Relaxed point defects in SbCa2Rb3O6 (C2/m)

Each is one defect in a periodic cell, named by the atoms that it adds and removes. Nearby atoms may have rearranged, and its site needn't be the most stable one. Unless it was free, the lattice is the bulk crystal's, which may come from another functional.

Rb in place of one O atom (Ca8O23Rb13Sb4, charge -3), loosely relaxed in r2SCAN:
48
Lattice="4.9254 -5.1209 -6.4133 4.9254 5.1209 -6.4133 6.9097 -5.1209 6.4165" pbc="T T T"
Rb 8.826 -1.843 -9.628
O 10.122 -3.448 -7.706
O 6.956 -1.582 -7.452
O 6.995 1.397 -7.454
O 9.522 -0.113 -7.438
Ca 8.18 -3.571 -6.762
Ca 13.969 -3.33 -6.374
Ca 10.875 -1.718 -6.374
Sb 11.008 -5.04 -6.282
Sb 7.835 -0.064 -6.346
O 8.64 -1.553 -5.252
O 6.142 -0.075 -5.258
O 8.706 1.427 -5.27
O 5.756 3.428 -5.29
O 14.997 -5.242 -5.246
O 11.864 -3.463 -5.171
O 8.197 -4.879 -4.997
Rb 6.098 -2.829 -5.014
Rb 9.69 -6.663 -3.387
Rb 9.757 -3.279 -3.351
Rb 12.91 -5.153 -3.266
Rb 12.938 -1.779 -3.274
Rb 4.088 -0.087 -3.346
Rb 9.942 0.051 -3.226
Rb 6.972 1.771 -3.231
Rb 3.825 -3.556 -2.954
Rb 6.617 -5.204 -2.94
Rb 7.149 -1.514 -2.709
O 10.815 -4.846 -1.566
O 10.751 -8.39 -1.457
O 2.057 -0.106 -1.39
O 4.991 -1.805 -1.273
O 7.858 -6.675 -1.185
O 10.954 -1.546 -1.206
O 7.904 -3.578 -1.109
O 7.789 0.093 -0.95
Ca 11.511 -6.544 -0.462
Ca 11.799 -3.467 -0.054
Sb 8.755 -5.053 0.016
Ca 2.967 -1.636 0.017
Sb 11.792 -0.217 -0.003
Ca 5.845 -3.388 0.077
Ca 8.895 -1.748 0.102
O 6.993 -5.1 1.208
O 9.849 -3.44 1.204
O 6.922 -1.662 1.23
O 10.376 -7.179 1.355
Rb 7.918 -3.405 3.256

Rb in place of one O atom (Ca8O23Rb13Sb4, charge +2, atomic moments summing to 0.8 μB), loosely relaxed in r2SCAN:
48
Lattice="4.9254 -5.1209 -6.4133 4.9254 5.1209 -6.4133 6.9097 -5.1209 6.4165" pbc="T T T"
Rb 8.809 -1.779 -9.714
O 6.926 -1.419 -7.57
O 6.896 1.352 -7.603
O 9.958 -3.596 -7.505
O 9.466 0.007 -7.466
Ca 7.792 -3.185 -6.714
Ca 13.873 -3.398 -6.414
Ca 4.921 -1.682 -6.371
Sb 7.813 -0.007 -6.388
Ca 4.906 1.676 -6.38
Ca 10.83 -1.725 -6.347
O 15.139 -5.127 -5.304
O 5.938 -3.684 -5.281
O 11.815 -3.566 -5.297
O 8.685 -1.525 -5.314
O 8.656 1.559 -5.342
O 5.919 3.638 -5.311
O 6.163 -0.005 -5.243
Rb 8.336 -5.286 -4.801
Rb 12.819 -5.139 -3.26
Rb 3.857 -3.332 -3.346
Rb 12.833 -1.702 -3.283
Rb 6.902 -1.812 -3.215
Rb 4.034 0.01 -3.23
Rb 9.824 0.002 -3.227
Rb 6.908 1.841 -3.229
Rb 10.008 -3.235 -2.987
Rb 10.073 -7.046 -2.919
Rb 6.404 -5.068 -2.684
O 7.723 0.01 -1.191
O 11.088 -8.771 -1.08
O 8.039 -6.588 -1.147
O 10.583 -5.12 -1.119
O 8.039 -3.625 -1.122
O 5.012 -1.496 -1.073
O 11.07 -1.479 -1.101
O 1.829 -0.007 -1.105
Ca 2.835 -1.986 -0.424
Sb 6.106 0.023 -0.074
Sb 8.875 -5.113 -0.008
Ca 8.941 -1.718 0.005
Sb 0.092 -0.013 0.009
Ca 5.892 -3.37 0.086
O 9.742 -6.59 1.099
O 7.157 -5.115 1.092
O 9.743 -3.647 1.104
O 6.857 -1.53 1.121
Rb 7.948 -3.438 3.16

Ca in place of one O atom (Ca9O23Rb12Sb4, charge +2), loosely relaxed in r2SCAN:
48
Lattice="4.9254 -5.1209 -6.4133 4.9254 5.1209 -6.4133 6.9097 -5.1209 6.4165" pbc="T T T"
Rb 8.947 -1.742 -9.662
O 7.295 -1.688 -7.599
O 10.054 -3.699 -7.53
O 9.613 -0.054 -7.439
O 6.811 1.101 -7.419
Ca 13.741 -3.342 -6.563
Ca 8.05 -3.548 -6.517
Ca 10.867 -1.727 -6.379
Sb 7.92 -0.218 -6.328
Ca 4.856 1.725 -6.315
Ca 4.491 -2.66 -5.418
O 6.057 -0.52 -5.355
O 9.156 -5.158 -5.287
O 11.721 -3.655 -5.331
O 8.655 1.315 -5.254
O 8.771 -1.63 -5.216
O 5.954 3.431 -5.202
O 15.197 -4.675 -5.138
Rb 13.079 -5.082 -3.57
Rb 9.843 -3.345 -3.274
Rb 9.769 -6.84 -3.234
Rb 12.751 -1.825 -3.237
Rb 3.977 -0.01 -3.217
Rb 6.881 1.651 -3.206
Rb 6.858 -5.085 -3.101
Rb 9.946 0.049 -3.095
Rb 6.986 -1.768 -3.042
Rb 3.832 -3.316 -2.633
O 10.403 -4.863 -1.166
O 1.951 -0.269 -1.213
O 11.048 -8.157 -1.099
O 7.967 -6.516 -1.106
O 7.686 -0.031 -1.098
Ca 12.131 -6.145 -1.007
O 7.922 -3.568 -1.04
O 5.109 -1.532 -1.048
O 11.049 -1.382 -0.927
Sb 8.8 -5.047 0.034
Ca 8.871 -1.719 0.008
Sb 5.957 -0.034 0.018
Ca 5.922 -3.452 0.14
Ca 3.066 -1.809 0.114
Sb 0.349 -0.142 0.102
O 9.633 -6.527 1.13
O 7.134 -5.118 1.192
O 9.701 -3.588 1.155
O 6.802 -1.491 1.153
Rb 7.953 -3.457 3.268

Ca in place of one O atom (Ca9O23Rb12Sb4, charge +4), loosely relaxed in r2SCAN:
48
Lattice="4.9254 -5.1209 -6.4133 4.9254 5.1209 -6.4133 6.9097 -5.1209 6.4165" pbc="T T T"
Rb 8.865 -1.745 -9.762
O 6.944 -1.356 -7.635
O 6.944 1.355 -7.634
O 9.54 0 -7.457
O 9.976 -3.738 -7.348
Ca 7.878 -3.046 -6.866
Ca 13.898 -3.371 -6.406
Ca 4.927 -1.65 -6.411
Sb 7.841 -0.002 -6.406
Ca 4.926 1.647 -6.408
Ca 10.866 -1.717 -6.281
O 8.683 -1.547 -5.351
O 15.168 -5.123 -5.331
O 5.998 -3.689 -5.298
O 11.725 -3.692 -5.312
O 6.186 -0.001 -5.277
O 8.681 1.543 -5.35
O 5.999 3.689 -5.297
Ca 7.568 -5.12 -5.23
Rb 3.936 -3.377 -3.35
Rb 12.852 -1.74 -3.255
Rb 12.801 -5.121 -3.247
Rb 6.9 -1.787 -3.237
Rb 4.03 0.001 -3.239
Rb 9.856 0 -3.25
Rb 6.901 1.786 -3.235
Rb 9.924 -6.928 -3.053
Rb 9.922 -3.315 -3.05
Rb 6.583 -5.12 -2.612
O 7.818 0 -1.235
O 11.095 -8.747 -1.115
O 10.578 -5.121 -1.107
O 11.097 -1.498 -1.114
O 8.043 -6.621 -1.047
O 8.039 -3.621 -1.047
O 1.899 0 -0.997
O 5.046 -1.382 -0.931
Ca 2.95 -2.076 -0.448
Sb 6.23 0 -0.142
Sb 8.906 -5.12 0.048
Ca 8.972 -1.751 0.003
Ca 5.938 -3.404 0.136
O 9.783 -6.602 1.136
O 7.186 -5.121 1.15
O 9.782 -3.638 1.137
O 6.802 -1.43 1.1
Rb 7.924 -3.381 3.159
Sb 6.931 -5.122 6.343

Ca in place of one O atom (Ca9O23Rb12Sb4, charge +3, atomic moments summing to 0.6 μB), loosely relaxed in r2SCAN:
48
Lattice="4.9254 -5.1209 -6.4133 4.9254 5.1209 -6.4133 6.9097 -5.1209 6.4165" pbc="T T T"
Rb 8.988 -1.768 -9.643
O 7.306 -1.67 -7.614
O 10.061 -3.697 -7.512
O 9.614 -0.052 -7.43
O 6.783 1.102 -7.439
Ca 8.066 -3.502 -6.482
Ca 13.768 -3.36 -6.523
Ca 10.871 -1.736 -6.383
Sb 7.911 -0.197 -6.341
O 6.026 -0.532 -5.375
O 9.155 -5.159 -5.263
O 11.749 -3.66 -5.313
Ca 4.597 -2.506 -5.262
O 8.613 1.362 -5.283
O 5.862 3.558 -5.289
O 8.753 -1.598 -5.21
O 15.423 -4.665 -5.09
Rb 13.171 -5.089 -3.606
Rb 9.86 -3.355 -3.264
Rb 9.796 -6.872 -3.239
Rb 12.756 -1.812 -3.217
Rb 3.912 0.02 -3.156
Rb 9.922 0.047 -3.175
Rb 6.863 1.652 -3.212
Rb 6.874 -5.111 -3.118
Rb 6.997 -1.749 -3.014
Rb 3.843 -3.321 -2.587
O 10.414 -4.934 -1.177
O 1.823 -0.103 -1.151
O 8.001 -6.578 -1.111
O 7.913 -3.614 -1.064
O 7.693 -0.021 -1.074
Ca 12.141 -6.206 -1.039
O 5.084 -1.513 -1.039
O 10.933 -1.369 -1.004
O 11.26 -8.441 -0.928
Sb 8.8 -5.081 0.011
Ca 8.816 -1.784 -0.033
Sb 0.156 -0.081 -0.013
Sb 5.957 -0.031 0.037
Ca 5.904 -3.461 0.127
Ca 11.751 -3.394 0.077
Ca 3.011 -1.747 0.119
O 9.66 -6.568 1.117
O 9.701 -3.623 1.127
O 7.149 -5.142 1.177
O 6.799 -1.502 1.163
Rb 7.938 -3.415 3.182

Ca in place of one O atom (Ca9O23Rb12Sb4, charge +1, atomic moments summing to 0.5 μB), relaxed in r2SCAN:
48
Lattice="4.9254 -5.1209 -6.4133 4.9254 5.1209 -6.4133 6.9097 -5.1209 6.4165" pbc="T T T"
Rb 8.887 -1.684 -9.669
O 10.038 -3.645 -7.535
O 7.154 -1.527 -7.535
O 9.647 -0.013 -7.468
O 7.018 1.375 -7.41
Ca 13.566 -3.367 -6.607
Ca 8.035 -3.425 -6.48
Sb 10.856 -5.124 -6.389
Ca 10.846 -1.669 -6.389
Ca 4.956 1.654 -6.356
Sb 7.947 -0.064 -6.334
O 9.133 -5.107 -5.29
O 11.657 -3.61 -5.32
O 8.792 -1.534 -5.26
O 6.215 -0.086 -5.267
O 6.005 3.393 -5.264
O 8.825 1.397 -5.234
O 14.639 -4.94 -5.027
Rb 12.885 -1.875 -3.361
Rb 4.058 0.006 -3.254
Rb 9.799 -6.832 -3.227
Rb 12.724 -5.1 -3.219
Rb 9.839 -3.305 -3.226
Rb 6.925 1.734 -3.218
Rb 6.911 -5.096 -3.149
Rb 7.008 -1.71 -3.118
Rb 9.967 0.031 -3.114
Rb 3.957 -3.262 -2.634
O 2.014 -0.254 -1.278
O 10.879 -8.353 -1.169
O 10.519 -4.96 -1.193
O 11.102 -1.632 -1.151
O 7.978 -6.492 -1.099
O 8.013 -3.563 -1.06
O 5.127 -1.503 -1.052
O 7.626 -0.016 -1.123
Ca 11.934 -6.446 -0.42
Sb 0.391 -0.358 -0.147
Sb 8.88 -5.038 0
Ca 6.016 -3.422 0.115
Ca 3.137 -1.817 0.109
Ca 8.902 -1.616 0.095
Ca 10.998 -8.447 1.022
O 9.828 -6.545 1.031
O 9.764 -3.602 1.133
O 6.777 -1.464 1.148
O 7.234 -5.118 1.189
Rb 7.96 -3.371 3.254

Ca in place of one Rb atom (Ca9O24Rb11Sb4, charge +1), loosely relaxed in r2SCAN:
48
Lattice="4.9254 -5.1209 -6.4133 4.9254 5.1209 -6.4133 6.9097 -5.1209 6.4165" pbc="T T T"
Rb 8.87 -1.954 -9.626
O 9.59 0.089 -7.81
O 7.189 1.528 -7.812
O 7.033 -1.474 -7.563
O 9.969 -3.652 -7.545
Ca 10.877 -1.714 -6.458
Sb 7.909 0.037 -6.542
Ca 7.908 -3.381 -6.387
Ca 13.785 -3.403 -6.369
Ca 4.915 -1.677 -6.381
Sb 4.907 -5.083 -6.298
O 8.797 -1.398 -5.422
O 6.218 0.1 -5.425
O 8.753 1.486 -5.428
O 9.14 -5.126 -5.309
O 11.674 -3.632 -5.323
O 5.784 3.648 -5.275
O 15.069 -5.023 -5.017
O 5.637 -3.593 -5.035
Rb 9.863 -6.905 -3.209
Rb 7.033 -5.164 -3.21
Rb 12.695 -5.164 -3.21
Ca 3.946 -3.753 -3.201
Rb 9.86 -3.335 -3.213
Rb 6.93 -1.724 -3.246
Rb 12.793 -1.725 -3.174
Rb 3.94 -0.07 -3.209
Rb 9.862 0.02 -3.207
Rb 6.926 1.738 -3.249
O 5.056 -1.504 -1.169
O 8.053 -6.612 -1.085
O 10.585 -5.122 -1.115
O 8.05 -3.632 -1.096
O 7.634 0.002 -1.124
O 10.969 -8.753 -0.991
O 10.925 -1.398 -0.994
O 1.672 0.098 -1.003
Sb 8.885 -5.123 0.02
Ca 5.939 -3.404 -0.048
Ca 11.81 -3.381 -0.029
Ca 2.974 -1.679 -0.047
Ca 8.845 -1.712 0.035
Sb 5.915 -0.001 -0.029
O 7.165 -5.121 1.116
O 9.752 -3.649 1.123
O 6.745 -1.491 1.078
O 9.743 -6.621 1.159
Rb 7.868 -3.384 3.243

Ca in place of one Sb atom (Ca9O24Rb12Sb3, charge -3), relaxed in r2SCAN:
48
Lattice="4.9254 -5.1209 -6.4133 4.9254 5.1209 -6.4133 6.9097 -5.1209 6.4165" pbc="T T T"
Rb 8.86 -1.777 -9.689
O 7.049 -1.463 -7.559
O 9.609 0.001 -7.584
O 7.048 1.465 -7.558
O 10.034 -3.629 -7.541
Ca 4.924 -5.119 -6.411
Ca 7.846 -3.439 -6.446
Ca 13.839 -3.438 -6.388
Ca 10.843 -1.712 -6.414
Sb 7.901 0.001 -6.441
O 9.133 -5.12 -5.317
O 11.651 -3.63 -5.291
O 8.789 -1.454 -5.332
O 6.227 0 -5.304
O 8.788 1.456 -5.333
O 5.943 -3.378 -5.17
O 5.944 3.377 -5.167
O 14.745 -5.12 -5.105
Rb 6.849 -5.12 -3.268
Rb 3.934 -3.34 -3.276
Rb 9.786 -6.851 -3.199
Rb 12.719 -5.121 -3.188
Rb 9.786 -3.389 -3.198
Rb 6.973 -1.733 -3.222
Rb 4.044 0.001 -3.233
Rb 6.973 1.732 -3.22
Rb 12.824 -1.776 -3.138
Rb 9.909 0 -3.145
O 10.813 -8.492 -1.251
O 10.813 -1.749 -1.251
O 2.024 0.001 -1.317
O 7.971 -6.575 -1.084
O 10.533 -5.12 -1.113
O 7.97 -3.666 -1.084
O 5.109 -1.49 -1.128
O 7.626 0 -1.103
Ca 11.835 -6.863 -0.001
Sb 8.858 -5.12 0.025
Ca 5.917 -3.407 -0.002
Ca 11.833 -3.378 0
Ca 2.919 -1.681 -0.031
Ca 8.914 -1.682 0.026
Sb 5.917 0.001 -0.002
O 9.71 -6.585 1.141
O 9.71 -3.656 1.142
O 6.726 -1.49 1.123
O 7.15 -5.12 1.167
Rb 7.898 -3.345 3.273

Ca in place of one Sb atom (Ca9O24Rb12Sb3, charge -2, atomic moments summing to 0.8 μB), relaxed in r2SCAN:
48
Lattice="4.9254 -5.1209 -6.4133 4.9254 5.1209 -6.4133 6.9097 -5.1209 6.4165" pbc="T T T"
Rb 8.86 -1.779 -9.67
O 7.046 -1.464 -7.555
O 9.606 0.001 -7.582
O 7.046 1.465 -7.555
O 10.028 -3.63 -7.538
Ca 7.876 -3.425 -6.444
Ca 13.809 -3.424 -6.388
Ca 10.843 -1.708 -6.415
Sb 7.901 0.001 -6.439
O 9.136 -5.12 -5.305
O 11.657 -3.631 -5.293
O 8.782 -1.456 -5.326
O 6.22 0 -5.298
O 8.782 1.458 -5.327
O 5.932 -3.389 -5.198
O 5.931 3.389 -5.198
O 14.761 -5.12 -5.136
Rb 3.935 -3.339 -3.257
Rb 9.803 -6.862 -3.203
Rb 6.863 -5.12 -3.244
Rb 12.735 -5.121 -3.192
Rb 9.803 -3.379 -3.202
Rb 12.824 -1.78 -3.16
Rb 6.957 -1.742 -3.216
Rb 4.026 0.001 -3.226
Rb 9.896 0.001 -3.171
Rb 6.956 1.742 -3.215
O 2.001 0.001 -1.282
O 10.828 -8.508 -1.22
O 10.827 -1.733 -1.219
O 7.978 -6.577 -1.091
O 10.54 -5.12 -1.119
O 7.978 -3.664 -1.091
O 5.102 -1.489 -1.125
O 7.624 0.001 -1.113
Ca 11.835 -6.829 -0.001
Sb 8.858 -5.121 0.021
Ca 5.917 -3.411 -0.003
Ca 11.834 -3.411 -0.001
Ca 2.95 -1.695 -0.03
Ca 8.883 -1.696 0.026
Sb 5.917 0.001 -0.003
O 9.714 -6.585 1.138
O 9.713 -3.655 1.138
O 6.731 -1.489 1.12
O 7.153 -5.12 1.164
Rb 7.899 -3.342 3.253
Ca 6.909 -5.12 6.415

Sb in place of one O atom (Ca8O23Rb12Sb5, charge +1, atomic moments summing to 1.2 μB), loosely relaxed in r2SCAN:
48
Lattice="4.9254 -5.1209 -6.4133 4.9254 5.1209 -6.4133 6.9097 -5.1209 6.4165" pbc="T T T"
Rb 8.8 -1.791 -9.66
O 10.021 -3.616 -7.621
O 6.903 -1.43 -7.583
O 6.9 1.419 -7.586
O 9.479 -0.001 -7.545
Ca 7.756 -3.255 -6.659
Sb 4.972 -5.124 -6.358
Ca 13.836 -3.419 -6.362
Ca 10.809 -1.725 -6.391
Sb 7.821 -0.004 -6.439
Ca 4.902 -1.685 -6.341
Ca 4.897 1.681 -6.342
O 11.726 -3.647 -5.387
O 8.691 -1.502 -5.379
O 8.688 1.499 -5.385
O 5.838 -3.637 -5.291
O 6.168 -0.001 -5.262
O 5.836 3.63 -5.294
O 15.079 -5.125 -5.239
Sb 8.974 -5.139 -4.766
Rb 6.958 -1.873 -3.292
Rb 4.03 0.002 -3.263
Rb 9.837 0.001 -3.29
Rb 6.964 1.882 -3.296
Rb 12.711 -5.123 -3.25
Rb 3.872 -3.333 -3.248
Rb 12.827 -1.721 -3.236
Rb 6.486 -5.121 -2.862
Rb 10.033 -7.148 -2.757
Rb 10.018 -3.102 -2.776
O 7.759 0.004 -1.26
O 5.088 -1.493 -1.2
O 8.004 -6.605 -1.053
O 8.001 -3.634 -1.054
O 1.73 -0.002 -1.141
O 11.026 -8.795 -1.03
O 10.565 -5.12 -1.048
O 11.023 -1.454 -1.034
Ca 2.821 -1.876 -0.256
Sb 6.083 0.009 -0.235
Sb 8.838 -5.12 0.04
Ca 5.88 -3.389 0.024
Ca 8.907 -1.701 0.046
O 6.793 -1.465 1.027
O 9.713 -6.6 1.145
O 9.709 -3.639 1.144
O 7.12 -5.119 1.15
Rb 7.904 -3.404 3.181

Sb in place of one O atom (Ca8O23Rb12Sb5, charge +3), loosely relaxed in r2SCAN:
48
Lattice="4.9254 -5.1209 -6.4133 4.9254 5.1209 -6.4133 6.9097 -5.1209 6.4165" pbc="T T T"
Rb 8.831 -1.729 -9.662
O 6.859 1.254 -7.655
O 10.028 -3.322 -7.645
O 9.505 -0.001 -7.567
O 6.971 -1.538 -7.529
Sb 11.083 -4.569 -6.588
Ca 7.794 -3.321 -6.485
Sb 7.822 -0.058 -6.493
Sb 4.914 -5.085 -6.357
Ca 10.841 -1.519 -6.39
Ca 13.943 -3.287 -6.291
Ca 4.971 -1.661 -6.299
O 8.79 1.716 -5.422
O 15.021 -5.11 -5.27
O 11.84 -3.334 -5.276
O 8.714 -1.432 -5.312
O 6.247 0.053 -5.257
O 5.773 3.658 -5.31
O 5.836 -3.629 -5.248
Rb 6.975 1.906 -3.366
Rb 12.752 -5.226 -3.303
Rb 12.788 -1.691 -3.297
Rb 9.902 0.06 -3.265
Rb 6.865 -5.125 -3.184
Rb 3.898 -3.378 -3.245
Rb 6.885 -1.716 -3.171
Rb 3.987 0.055 -3.173
Rb 9.897 -3.36 -3.147
Rb 10.002 -7.036 -2.571
O 7.781 0.18 -1.174
O 8.095 -3.577 -1.132
O 11.021 -1.465 -1.088
O 1.69 0.105 -1.116
O 11.021 -8.738 -0.992
O 8.001 -6.508 -1.024
O 10.599 -5.063 -1.049
O 4.66 -1.722 -1.025
Ca 2.346 -1.893 -0.519
Ca 6.05 -3.652 -0.218
Ca 8.953 -1.682 -0.013
Sb 8.902 -5.059 0.058
Ca 11.74 -3.456 0.068
Sb 4.598 -1.459 0.936
O 7.191 -5.065 1.14
O 9.797 -6.507 1.17
O 9.713 -3.57 1.152
O 6.423 -1.984 1.354
Rb 7.919 -3.396 3.23

Sb in place of one O atom (Ca8O23Rb12Sb5, charge +5), loosely relaxed in r2SCAN:
48
Lattice="4.9254 -5.1209 -6.4133 4.9254 5.1209 -6.4133 6.9097 -5.1209 6.4165" pbc="T T T"
Rb 8.818 -1.73 -9.692
O 6.939 -1.386 -7.575
O 6.912 1.37 -7.594
O 10.074 -3.71 -7.435
O 9.496 0.044 -7.424
Ca 8.072 -2.996 -6.845
Ca 13.82 -3.322 -6.392
Sb 7.814 0.011 -6.364
Ca 10.895 -1.691 -6.239
Sb 7.286 -5.214 -5.303
O 15.038 -5.12 -5.296
O 5.942 -3.818 -5.255
O 11.715 -3.684 -5.309
O 8.698 -1.513 -5.326
O 8.67 1.57 -5.333
O 6.166 0.001 -5.245
O 5.849 3.75 -5.247
Rb 3.908 -3.385 -3.343
Rb 4.076 0.01 -3.272
Rb 9.833 0.015 -3.268
Rb 12.756 -5.129 -3.21
Rb 6.946 -1.805 -3.219
Rb 12.832 -1.768 -3.234
Rb 6.922 1.811 -3.208
Rb 9.849 -6.855 -3.125
Rb 9.846 -3.391 -3.13
Rb 6.566 -5.096 -2.476
O 7.867 0.014 -1.214
O 11.064 -8.714 -1.113
O 10.577 -5.119 -1.081
O 11.035 -1.524 -1.132
O 5.21 -1.408 -1.065
O 8.042 -6.599 -0.998
O 8.043 -3.63 -0.991
O 1.957 -0.056 -0.827
Ca 3.223 -2.17 -0.569
Sb 6.253 0.009 -0.159
Sb 11.586 -0.01 -0.108
Ca 11.825 -6.728 -0.006
Ca 11.824 -3.498 -0.001
Ca 8.889 -1.788 0.026
Sb 8.918 -5.117 0.091
Ca 5.978 -3.416 0.194
O 6.779 -1.418 1.108
O 9.797 -6.609 1.168
O 7.203 -5.119 1.207
O 9.792 -3.626 1.169
Rb 7.925 -3.373 3.195

Sb in place of one O atom (Ca8O23Rb12Sb5, charge -1), loosely relaxed in r2SCAN:
48
Lattice="4.9254 -5.1209 -6.4133 4.9254 5.1209 -6.4133 6.9097 -5.1209 6.4165" pbc="T T T"
Rb 8.783 -1.786 -9.651
O 10.03 -3.578 -7.632
O 6.899 -1.438 -7.586
O 9.487 0.001 -7.586
O 6.897 1.438 -7.585
Ca 7.776 -3.302 -6.596
Sb 7.822 0.001 -6.462
Sb 4.941 -5.12 -6.367
Ca 13.834 -3.417 -6.401
Ca 10.812 -1.759 -6.389
Ca 4.901 -1.688 -6.36
Ca 4.899 1.687 -6.355
O 11.858 -3.557 -5.37
O 8.69 -1.459 -5.395
O 8.689 1.459 -5.393
O 5.733 -3.606 -5.294
O 6.15 -0.001 -5.266
O 5.734 3.607 -5.295
O 15.044 -5.121 -5.248
Sb 8.918 -5.118 -4.723
Rb 12.654 -5.122 -3.274
Rb 6.99 -1.903 -3.304
Rb 9.823 0 -3.291
Rb 6.986 1.902 -3.302
Rb 3.857 -3.336 -3.235
Rb 12.847 -1.724 -3.236
Rb 4.072 -0.001 -3.221
Rb 6.531 -5.125 -2.917
Rb 10.054 -7.137 -2.809
Rb 10.053 -3.106 -2.807
O 5.105 -1.547 -1.219
O 1.68 0 -1.162
O 7.686 -0.001 -1.21
O 11.01 -8.806 -1.064
O 8.014 -6.595 -1.059
O 8.014 -3.648 -1.057
O 11.01 -1.436 -1.062
O 10.576 -5.121 -1.03
Ca 2.846 -1.819 -0.179
Sb 6.025 -0.003 -0.078
Sb 8.846 -5.122 0.037
Ca 5.884 -3.365 0.024
Ca 8.908 -1.704 0.013
O 6.933 -1.568 1.046
O 9.726 -6.594 1.149
O 7.128 -5.122 1.157
O 9.725 -3.649 1.15
Rb 7.919 -3.397 3.178

Sb in place of one O atom (Ca8O23Rb12Sb5, charge -3), loosely relaxed in r2SCAN:
48
Lattice="4.9254 -5.1209 -6.4133 4.9254 5.1209 -6.4133 6.9097 -5.1209 6.4165" pbc="T T T"
Rb 8.816 -1.811 -9.711
O 10.232 -3.553 -7.579
O 7.057 -1.392 -7.614
O 9.554 0.048 -7.553
O 6.953 1.512 -7.465
Ca 8.131 -3.407 -6.742
Sb 10.942 -5.09 -6.395
Sb 7.881 0.036 -6.415
Ca 13.895 -3.367 -6.346
Ca 10.884 -1.698 -6.28
O 9.216 -5.108 -5.442
O 8.826 -1.381 -5.34
O 6.215 0.054 -5.318
O 8.767 1.53 -5.32
O 5.804 3.396 -5.275
O 14.878 -5.238 -5.246
O 11.687 -3.603 -5.202
Sb 6.064 -3.401 -4.81
Rb 4.267 -0.119 -3.356
Rb 9.695 -6.8 -3.27
Rb 9.552 -3.522 -3.33
Rb 6.98 1.673 -3.304
Rb 12.613 -5.097 -3.146
Rb 3.505 -3.342 -3.129
Rb 12.709 -1.683 -3.08
Rb 10.019 0.074 -3.149
Rb 7.301 -1.462 -2.924
Rb 6.681 -5.553 -2.78
O 2.329 -0.001 -1.504
O 10.549 -1.99 -1.422
O 10.739 -8.308 -1.325
O 10.452 -5.083 -1.135
O 5.245 -1.451 -1.121
O 7.903 -3.725 -1.031
O 7.745 0.122 -0.973
O 8.019 -6.633 -0.911
Ca 11.753 -6.662 -0.17
Ca 11.743 -3.397 -0.087
Ca 2.949 -1.599 -0.058
Ca 5.879 -3.375 0.002
Ca 8.855 -1.77 0.001
Sb 11.758 -0.112 0.023
Sb 8.833 -5.103 0.098
O 9.71 -6.527 1.195
O 7.127 -5.072 1.232
O 9.716 -3.639 1.18
O 6.782 -1.476 1.169
Rb 7.922 -3.351 3.322

Sb in place of one O atom (Ca8O23Rb12Sb5, charge +2, atomic moments summing to 0.6 μB), loosely relaxed in r2SCAN:
48
Lattice="4.9254 -5.1209 -6.4133 4.9254 5.1209 -6.4133 6.9097 -5.1209 6.4165" pbc="T T T"
Rb 8.804 -1.737 -9.656
O 10.084 -3.319 -7.686
O 6.821 1.219 -7.675
O 9.522 -0.039 -7.593
O 6.976 -1.57 -7.534
Sb 11.297 -4.552 -6.78
Ca 7.825 -3.36 -6.489
Sb 7.824 -0.088 -6.469
Sb 4.945 -5.114 -6.357
Ca 10.83 -1.526 -6.382
Ca 14.019 -3.247 -6.27
Ca 4.973 -1.675 -6.33
O 8.654 1.437 -5.465
O 15.04 -5.099 -5.265
O 11.9 -3.371 -5.333
O 8.706 -1.535 -5.314
O 6.166 -0.012 -5.276
O 5.724 3.621 -5.285
O 5.85 -3.653 -5.242
Rb 6.95 1.918 -3.467
Rb 12.724 -5.231 -3.303
Rb 12.817 -1.723 -3.257
Rb 9.963 0.021 -3.331
Rb 3.909 -3.374 -3.205
Rb 6.887 -1.703 -3.185
Rb 3.966 0.054 -3.161
Rb 6.817 -5.123 -3.112
Rb 9.884 -3.318 -3.137
Rb 9.881 -7.163 -2.589
O 8.064 0.369 -1.365
O 10.524 -5.077 -1.101
O 7.996 -3.526 -1.09
O 11.022 -1.478 -1.094
O 1.738 -0.001 -1.077
O 11.086 -8.756 -1.002
O 7.972 -6.486 -0.997
O 4.622 -1.645 -0.931
Ca 2.438 -2.034 -0.344
Ca 5.881 -3.549 -0.071
Ca 11.715 -3.499 0.029
Ca 8.975 -1.644 -0.049
Sb 8.85 -5.024 0.054
Sb 4.665 -1.012 0.965
O 9.692 -3.54 1.133
O 9.797 -6.458 1.171
O 7.165 -5.04 1.17
O 6.349 -1.871 1.475
Rb 7.922 -3.403 3.257

Sb in place of one O atom (Ca8O23Rb12Sb5, charge +4, atomic moments summing to 0.8 μB), loosely relaxed in r2SCAN:
48
Lattice="4.9254 -5.1209 -6.4133 4.9254 5.1209 -6.4133 6.9097 -5.1209 6.4165" pbc="T T T"
Sb 9.843 -0.022 -12.785
Rb 8.826 -1.736 -9.698
O 10.006 -3.333 -7.712
O 6.919 -1.636 -7.607
O 6.911 1.256 -7.605
O 9.472 0.077 -7.47
Sb 11.15 -4.575 -6.811
Sb 7.739 -0.213 -6.568
Ca 7.765 -3.422 -6.507
Ca 10.822 -1.529 -6.378
Ca 13.956 -3.326 -6.262
Ca 4.919 -1.72 -6.308
O 8.667 -1.501 -5.361
O 15.035 -5.127 -5.255
O 5.839 -3.681 -5.261
O 11.772 -3.455 -5.35
O 6.24 -0.006 -5.296
O 5.788 3.608 -5.326
Rb 6.943 1.874 -3.461
Rb 12.745 -5.167 -3.271
Rb 12.76 -1.73 -3.272
Rb 9.882 0.015 -3.284
Rb 3.917 -3.367 -3.24
Rb 6.882 -1.78 -3.226
Rb 3.936 0.046 -3.229
Rb 6.82 -5.161 -3.119
Rb 9.872 -3.349 -3.095
Rb 9.948 -7.126 -2.538
O 7.85 0.168 -1.311
O 10.561 -5.102 -1.054
O 8.032 -3.595 -1.105
O 10.983 -1.495 -1.086
O 1.695 0.008 -1.13
O 11.02 -8.787 -0.99
O 7.968 -6.556 -0.993
O 4.832 -1.348 -0.905
Ca 2.492 -1.923 -0.402
Ca 6.017 -3.556 -0.097
Ca 11.717 -3.469 0.029
Ca 8.936 -1.702 0.014
Sb 8.864 -5.081 0.056
O 9.696 -3.599 1.142
Sb 4.739 -1.162 1.103
O 9.761 -6.541 1.172
O 7.145 -5.068 1.154
O 4.051 -2.967 1.192
O 6.613 -1.672 1.259
Rb 7.888 -3.405 3.229
